Relaxed structures from a DFT study of the (10-15) twin boundary in WC-type TaN

They can include metastable forms and reference structures, such as a clean host or a free molecule. Learned potentials proposed many of the starting structures, and made any amorphous part.

One form of the boundary (44 N and 44 Ta atoms), relaxed in r2SCAN:
88
Lattice="2.9365 0 0 1.4683 13.0386 0 0 0 25.312" pbc="T T T"
N 2.937 5.194 0.06
Ta 1.468 0.728 0.585
N 1.468 7.651 0.656
Ta 2.937 3.218 1.125
N 2.937 10.126 1.179
Ta 1.468 5.707 1.665
N 1.468 12.626 1.763
N 1.468 2.064 2.35
Ta 2.937 8.161 2.287
Ta 1.468 10.649 2.738
N 2.937 4.572 2.866
Ta 1.468 0.034 3.424
N 1.468 7.067 3.555
Ta 2.937 2.541 3.927
N 2.937 9.543 3.967
N 1.468 11.96 4.396
Ta 1.468 5.106 4.468
Ta 2.937 7.599 5.238
N 1.468 1.403 5.292
N 2.937 3.979 5.43
Ta 1.468 10.189 5.488
Ta 1.468 3.093 6.646
N 2.937 9.216 6.681
Ta 2.937 0.545 6.836
N 1.468 6.704 6.823
Ta 2.937 11.138 7.72
N 2.937 4.018 7.915
Ta 1.468 8.571 8.108
N 1.468 1.601 8.222
Ta 2.937 6.074 8.514
N 1.468 12.231 8.855
Ta 1.468 3.6 9.364
N 2.937 9.705 9.394
Ta 2.937 1.108 9.826
N 1.468 7.204 9.829
Ta 2.937 11.69 10.441
N 2.937 4.76 10.514
Ta 1.468 9.18 10.949
N 1.468 2.251 11.069
Ta 2.937 6.704 11.463
N 1.468 12.823 11.639
Ta 1.468 4.25 12.108
N 2.937 10.326 12.186
Ta 2.937 1.752 12.641
N 1.468 7.845 12.716
Ta 2.937 12.31 13.241
N 2.937 5.387 13.312
N 1.468 2.913 13.835
Ta 1.468 9.821 13.781
Ta 2.937 7.331 14.321
N 2.937 0.412 14.419
Ta 1.468 4.878 14.943
N 2.937 10.974 15.006
Ta 2.937 2.39 15.394
N 1.468 8.467 15.522
Ta 2.937 13.005 16.08
N 2.937 5.972 16.211
N 1.468 3.496 16.623
Ta 1.468 10.497 16.583
N 2.937 1.079 17.052
Ta 2.937 7.932 17.124
Ta 1.468 5.439 17.894
N 2.937 11.636 17.948
Ta 2.937 2.85 18.144
N 1.468 9.06 18.086
N 1.468 3.823 19.337
Ta 2.937 9.945 19.302
N 2.937 6.335 19.479
Ta 1.468 12.494 19.492
Ta 1.468 1.901 20.376
N 1.468 9.021 20.571
Ta 2.937 4.467 20.764
N 2.937 11.437 20.878
Ta 1.468 6.965 21.17
N 2.937 0.808 21.511
N 1.468 3.334 22.05
Ta 2.937 9.439 22.02
N 2.937 5.835 22.485
Ta 1.468 11.931 22.482
Ta 1.468 1.348 23.097
N 1.468 8.278 23.17
Ta 2.937 3.858 23.605
N 2.937 10.787 23.725
Ta 1.468 6.334 24.119
N 2.937 0.216 24.295
N 1.468 2.713 24.842
Ta 2.937 8.789 24.764
Ta 1.468 11.286 25.297

One form of the boundary (42 N and 42 Ta atoms), relaxed in r2SCAN:
84
Lattice="2.9365 0 0 1.4683 13.0386 0 0 0 24.655" pbc="T T T"
N 0.734 4.978 0.177
Ta 2.202 0.537 0.526
N 2.202 7.467 0.727
Ta 0.734 3 1.16
N 3.671 9.967 1.222
Ta 2.202 5.496 1.761
N 2.202 12.442 1.765
N 2.202 1.85 2.347
Ta 3.671 7.981 2.302
Ta 2.202 10.482 2.792
N 0.734 4.349 2.938
Ta 3.671 12.934 3.407
N 2.202 6.857 3.53
Ta 0.734 2.308 3.947
N 3.671 9.36 4.001
Ta 2.202 4.828 4.563
N 2.202 11.839 4.581
N 2.202 1.195 5.146
Ta 3.671 7.418 5.188
N 0.734 3.671 5.528
Ta 2.202 9.938 5.544
Ta 3.671 12.303 6.447
Ta 2.202 2.706 6.701
N 3.671 7.091 7.15
N 2.202 4.466 7.666
Ta 3.671 8.991 7.844
N 0.734 1.935 7.98
Ta 2.202 6.344 8.479
N 3.671 12.445 8.457
Ta 0.734 3.883 9.055
N 2.202 9.845 9.217
Ta 2.202 1.32 9.439
N 3.671 7.405 9.754
Ta 2.202 11.849 9.954
N 2.202 4.976 10.287
Ta 3.671 9.387 10.702
N 0.734 2.464 10.751
N 3.671 13.006 11.228
Ta 2.202 6.915 11.292
Ta 0.734 4.428 11.831
N 2.202 10.548 11.887
Ta 2.202 1.927 12.3
N 3.671 8.061 12.505
Ta 2.202 12.501 12.853
N 2.202 5.572 13.055
N 0.734 3.072 13.549
Ta 3.671 10.039 13.487
N 2.202 0.597 14.092
Ta 2.202 7.542 14.088
Ta 0.734 5.057 14.629
N 2.202 11.189 14.675
Ta 2.202 2.556 15.12
N 3.671 8.689 15.266
Ta 0.734 0.105 15.735
N 2.202 6.181 15.858
N 0.734 3.679 16.328
Ta 3.671 10.73 16.274
N 2.202 1.199 16.908
Ta 2.202 8.211 16.89
Ta 0.734 5.62 17.516
N 2.202 11.844 17.474
Ta 2.202 3.101 17.872
N 3.671 9.368 17.856
Ta 0.734 0.735 18.775
Ta 2.202 10.332 19.029
N 0.734 5.948 19.478
N 2.202 8.573 19.993
Ta 0.734 4.048 20.172
N 3.671 11.104 20.307
N 0.734 0.593 20.785
Ta 2.202 6.695 20.807
Ta 3.671 9.156 21.383
N 2.202 3.194 21.544
Ta 2.202 11.719 21.766
N 0.734 5.633 22.081
Ta 2.202 1.19 22.282
N 2.202 8.062 22.614
Ta 0.734 3.652 23.03
N 3.671 10.575 23.079
N 0.734 0.033 23.556
Ta 2.202 6.124 23.619
N 2.202 2.49 24.215
Ta 3.671 8.611 24.159
Ta 2.202 11.112 24.627

One form of the boundary (44 N and 44 Ta atoms), relaxed in r2SCAN:
88
Lattice="2.9365 0 0 1.4683 13.0386 0 0 0 26.2877" pbc="T T T"
N 2.202 9.246 0.044
Ta 0.734 4.763 0.466
N 3.671 11.708 0.637
Ta 2.202 7.251 1.014
N 0.734 1.148 1.241
Ta 3.671 9.701 1.639
N 2.202 3.633 1.738
N 0.734 6.123 2.208
Ta 2.202 12.196 2.229
N 2.202 8.585 2.702
Ta 2.202 1.681 2.896
Ta 0.734 4.213 3.31
N 3.671 10.946 3.409
Ta 2.202 6.74 3.733
N 0.734 0.501 3.999
N 2.202 3.199 4.551
Ta 2.202 9.551 4.632
N 0.734 5.708 4.91
Ta 3.671 12.304 4.903
Ta 0.734 3.679 6.141
N 3.671 10.247 6.052
Ta 2.202 6.46 6.416
Ta 2.202 11.394 7.247
N 0.734 5.292 7.409
N 2.202 2.839 7.531
Ta 3.671 8.827 7.686
N 0.734 0.129 8.287
Ta 2.202 4.629 8.75
N 3.671 10.732 8.778
Ta 0.734 2.082 9.049
N 2.202 8.239 9.231
Ta 3.671 12.661 9.719
N 0.734 5.598 9.995
Ta 2.202 10.136 10.283
N 2.202 3.169 10.387
Ta 3.671 7.628 10.744
N 0.734 0.723 10.956
Ta 2.202 5.139 11.452
N 3.671 11.279 11.544
Ta 0.734 2.649 11.96
N 2.202 8.786 12.026
Ta 2.202 0.19 12.562
N 0.734 6.327 12.601
Ta 2.202 10.759 13.129
N 2.202 3.792 13.188
Ta 3.671 8.275 13.609
N 0.734 1.331 13.781
Ta 2.202 5.788 14.158
N 3.671 11.891 14.384
Ta 0.734 3.338 14.783
N 2.202 9.406 14.882
Ta 2.202 0.843 15.373
N 3.671 6.915 15.352
N 2.202 4.454 15.846
Ta 2.202 11.357 16.04
Ta 3.671 8.826 16.453
N 0.734 2.093 16.552
Ta 2.202 6.299 16.877
N 3.671 12.537 17.143
N 2.202 9.839 17.695
Ta 2.202 3.488 17.776
Ta 0.734 0.734 18.047
N 3.671 7.331 18.054
N 0.734 2.792 19.196
Ta 3.671 9.36 19.285
Ta 2.202 6.579 19.56
Ta 2.202 1.645 20.391
N 3.671 7.746 20.553
N 2.202 10.199 20.675
Ta 0.734 4.212 20.83
N 3.671 12.909 21.431
N 0.734 2.306 21.922
Ta 2.202 8.409 21.894
Ta 3.671 10.957 22.193
N 2.202 4.8 22.375
Ta 0.734 0.377 22.863
N 3.671 7.441 23.139
Ta 2.202 2.902 23.427
N 2.202 9.87 23.531
Ta 0.734 5.411 23.887
N 3.671 12.316 24.1
Ta 2.202 7.899 24.596
N 0.734 1.76 24.688
Ta 3.671 10.389 25.104
N 2.202 4.253 25.17
N 3.671 6.712 25.745
Ta 2.202 12.848 25.706
Ta 2.202 2.279 26.273

The cleaved cell (44 N and 44 Ta atoms, net moment 2 μB), relaxed in r2SCAN:
88
Lattice="2.9365 0 0 1.4683 13.0386 0 0 0 38.312" pbc="T T F"
N 1.468 6.995 6.274
N 2.936 4.251 6.837
Ta 1.468 8.72 7.08
Ta 2.936 6.18 7.472
N 1.468 12.353 7.883
Ta 1.469 3.663 8.026
N 2.936 9.656 8.387
Ta 2.935 1.06 8.644
N 1.468 7.259 8.839
Ta 2.936 11.65 9.194
N 2.937 4.793 9.384
N 1.468 2.283 9.909
Ta 1.468 9.195 9.886
Ta 2.936 6.721 10.397
N 1.468 12.818 10.489
Ta 1.468 4.249 10.926
N 2.936 10.354 11.089
Ta 2.936 1.766 11.452
N 1.468 7.86 11.648
Ta 2.936 12.322 12.069
N 2.937 5.384 12.184
N 1.468 2.922 12.668
Ta 1.468 9.841 12.67
Ta 2.936 7.339 13.216
N 2.936 0.425 13.253
Ta 1.468 4.877 13.791
N 2.936 10.996 13.881
Ta 2.937 2.395 14.223
N 1.468 8.479 14.414
Ta 2.936 13.015 14.917
N 2.937 5.975 15.08
N 1.468 3.496 15.469
Ta 1.468 10.511 15.459
N 2.936 1.091 15.884
Ta 2.936 7.936 16.005
Ta 1.468 5.439 16.75
N 2.936 11.651 16.817
Ta 2.936 2.847 16.985
N 1.468 9.069 16.962
N 1.468 3.826 18.187
Ta 2.936 9.952 18.17
N 2.937 6.34 18.344
Ta 1.468 12.5 18.354
Ta 1.468 1.909 19.223
N 1.468 9.022 19.441
Ta 2.936 4.473 19.618
N 2.936 11.441 19.743
Ta 1.468 6.966 20.039
N 2.936 0.811 20.357
N 1.468 3.344 20.904
Ta 2.936 9.438 20.888
Ta 1.468 11.935 21.337
N 2.936 5.838 21.355
Ta 1.468 1.36 21.936
N 1.468 8.277 22.043
Ta 2.936 3.87 22.465
N 2.936 10.789 22.587
Ta 1.468 6.333 23.002
N 2.936 0.221 23.131
Ta 2.936 8.786 23.634
N 1.468 2.729 23.693
Ta 1.468 11.285 24.149
N 2.936 5.2 24.261
Ta 1.468 0.747 24.707
N 1.468 7.644 24.844
Ta 2.936 3.238 25.3
N 2.936 10.129 25.368
Ta 1.468 5.702 25.899
N 1.468 12.63 25.884
N 1.468 2.091 26.482
Ta 2.937 8.159 26.464
Ta 1.468 10.636 26.928
N 2.936 4.576 27.134
Ta 1.468 0.071 27.459
N 1.468 7.044 27.71
Ta 2.936 2.58 28.093
N 2.937 9.54 28.178
N 1.468 11.99 28.506
Ta 1.468 5.081 28.811
N 1.468 1.382 29.193
Ta 2.938 7.644 29.315
Ta 1.468 10.239 29.805
N 2.936 3.844 29.896
Ta 2.936 0.068 30.261
Ta 1.469 2.515 30.891
N 2.937 9.688 31.001
N 1.469 0.569 31.74
Ta 2.937 11.584 32.038

The cleaved cell (44 N and 44 Ta atoms, net moment 0.7 μB), relaxed in r2SCAN:
88
Lattice="2.9365 0 0 1.4683 13.0386 0 0 0 38.312" pbc="T T F"
N 1.468 1.305 6.634
Ta 2.936 7.425 6.901
Ta 1.468 3.032 7.396
N 2.936 9.218 7.557
Ta 2.936 0.514 7.881
N 1.468 6.595 8.1
Ta 2.936 11.065 8.496
N 2.936 4.037 8.724
Ta 1.468 8.595 9.079
N 1.468 1.626 9.207
Ta 2.936 6.024 9.574
N 1.468 12.187 9.736
Ta 1.468 3.576 10.22
N 2.936 9.713 10.306
Ta 2.936 1.104 10.755
N 1.468 7.214 10.845
Ta 2.936 11.674 11.312
N 2.936 4.745 11.424
Ta 1.468 9.185 11.888
N 1.468 2.255 11.979
Ta 2.936 6.703 12.43
N 1.468 12.804 12.542
Ta 1.468 4.232 13.014
N 2.936 10.327 13.105
Ta 2.936 1.741 13.549
N 1.468 7.844 13.664
Ta 2.936 12.301 14.144
N 2.936 5.373 14.238
N 1.468 2.902 14.745
Ta 1.468 9.818 14.71
N 2.936 0.401 15.327
Ta 2.936 7.325 15.262
Ta 1.468 4.865 15.858
N 2.936 10.97 15.929
Ta 2.936 2.378 16.301
N 1.468 8.463 16.458
Ta 2.936 12.995 16.991
N 2.936 5.964 17.133
N 1.468 3.483 17.533
Ta 1.468 10.49 17.512
N 2.936 1.07 17.958
Ta 2.936 7.924 18.06
Ta 1.468 5.427 18.803
N 2.936 11.631 18.877
N 1.468 9.056 19.02
Ta 2.936 2.834 19.052
N 1.468 3.812 20.242
Ta 2.936 9.941 20.236
N 2.936 6.339 20.373
Ta 1.468 12.484 20.426
Ta 1.468 1.891 21.289
N 1.468 9.026 21.507
Ta 2.936 4.465 21.661
N 2.936 11.432 21.816
Ta 1.468 6.968 22.073
N 2.936 0.798 22.429
N 1.468 3.328 22.945
Ta 2.936 9.442 22.961
N 2.936 5.84 23.374
Ta 1.468 11.927 23.425
Ta 1.468 1.342 24.012
N 1.468 8.297 24.11
Ta 2.936 3.859 24.49
N 2.936 10.79 24.676
Ta 1.468 6.343 25.01
N 2.936 0.214 25.227
N 1.468 2.708 25.726
Ta 2.936 8.795 25.723
N 2.936 5.196 26.219
Ta 1.468 11.294 26.259
Ta 1.468 0.739 26.826
N 1.468 7.661 26.887
Ta 2.936 3.214 27.308
N 2.936 10.136 27.469
Ta 1.468 5.7 27.818
N 1.468 12.667 28.046
N 1.468 2.115 28.554
Ta 2.936 8.112 28.594
N 2.936 4.553 28.967
Ta 1.468 10.671 29.02
N 1.468 6.928 29.564
Ta 1.468 0.166 29.7
Ta 2.936 2.704 30.146
N 2.936 9.618 30.257
Ta 1.468 5.131 30.619
N 1.468 12.048 30.755
N 2.936 4.359 31.608
Ta 1.468 10.409 31.678
